Relaxed structures: YHOSe

In YHOSe, a fraction x of the O atoms was replaced by S. Every composition used one cell of 8 atoms with 2 of these sites, and the atoms and the lattice relaxed.

YHOSe (P21/m), relaxed in r2SCAN (our DFT code):
{"group": "P2_1/m", "cell": {"a": 5.706, "b": 4.007, "c": 6.441, "beta": 114.32}, "sites": [["H", "2e", 0.3431, 0.25, 0.1047], ["O", "2e", 0.1686, 0.25, 0.0951], ["Se", "2e", 0.3138, 0.25, 0.6468], ["Y", "2e", 0.147, 0.75, 0.2792]]}

YHOSe (P21/m), relaxed in LDA (CP2K):
{"group": "P2_1/m", "cell": {"a": 5.616, "b": 3.9, "c": 6.295, "beta": 114.82}, "sites": [["H", "2e", 0.3564, 0.25, 0.1106], ["O", "2e", 0.1735, 0.25, 0.0958], ["Se", "2e", 0.3175, 0.25, 0.6525], ["Y", "2e", 0.1452, 0.75, 0.2795]]}

Y2H2SOSe2 (Pm), unstable to distortion according to a learned potential, relaxed in PBEsol (our DFT code):
{"group": "Pm", "cell": {"a": 5.63, "b": 4.01, "c": 6.896, "beta": 111.24}, "sites": [["H", "1a", 0.3828, 0, 0.0927], ["H", "1b", 0.5259, 0.5, 0.8971], ["O", "1a", 0.2031, 0, 0.0793], ["S", "1b", 0.7789, 0.5, 0.9344], ["Se", "1a", 0.3176, 0, 0.6037], ["Se", "1b", 0.7268, 0.5, 0.3945], ["Y", "1a", 0.8809, 0, 0.7081], ["Y", "1b", 0.1839, 0.5, 0.2902]]}

Y2H2SOSe2 (Pm), unstable to distortion according to a learned potential, relaxed in LDA (CP2K):
{"group": "Pm", "cell": {"a": 5.584, "b": 3.945, "c": 6.809, "beta": 111.28}, "sites": [["H", "1a", 0.3874, 0, 0.0948], ["H", "1b", 0.5215, 0.5, 0.8931], ["O", "1a", 0.2051, 0, 0.0799], ["S", "1b", 0.7777, 0.5, 0.9351], ["Se", "1a", 0.3188, 0, 0.6065], ["Se", "1b", 0.7244, 0.5, 0.3921], ["Y", "1a", 0.8828, 0, 0.7092], ["Y", "1b", 0.1823, 0.5, 0.2893]]}

YHSSe (P21/m), relaxed in PBEsol (our DFT code):
{"group": "P2_1/m", "cell": {"a": 5.569, "b": 4.157, "c": 7.251, "beta": 109.48}, "sites": [["H", "2e", 0.4806, 0.25, 0.0752], ["S", "2e", 0.2305, 0.25, 0.0596], ["Se", "2e", 0.2876, 0.25, 0.589], ["Y", "2e", 0.1634, 0.75, 0.3093]]}

YHSSe (P21/m), relaxed in LDA (CP2K):
{"group": "P2_1/m", "cell": {"a": 5.517, "b": 4.083, "c": 7.17, "beta": 109.41}, "sites": [["H", "2e", 0.4859, 0.25, 0.0761], ["S", "2e", 0.2331, 0.25, 0.0592], ["Se", "2e", 0.2893, 0.25, 0.5908], ["Y", "2e", 0.1613, 0.75, 0.3084]]}
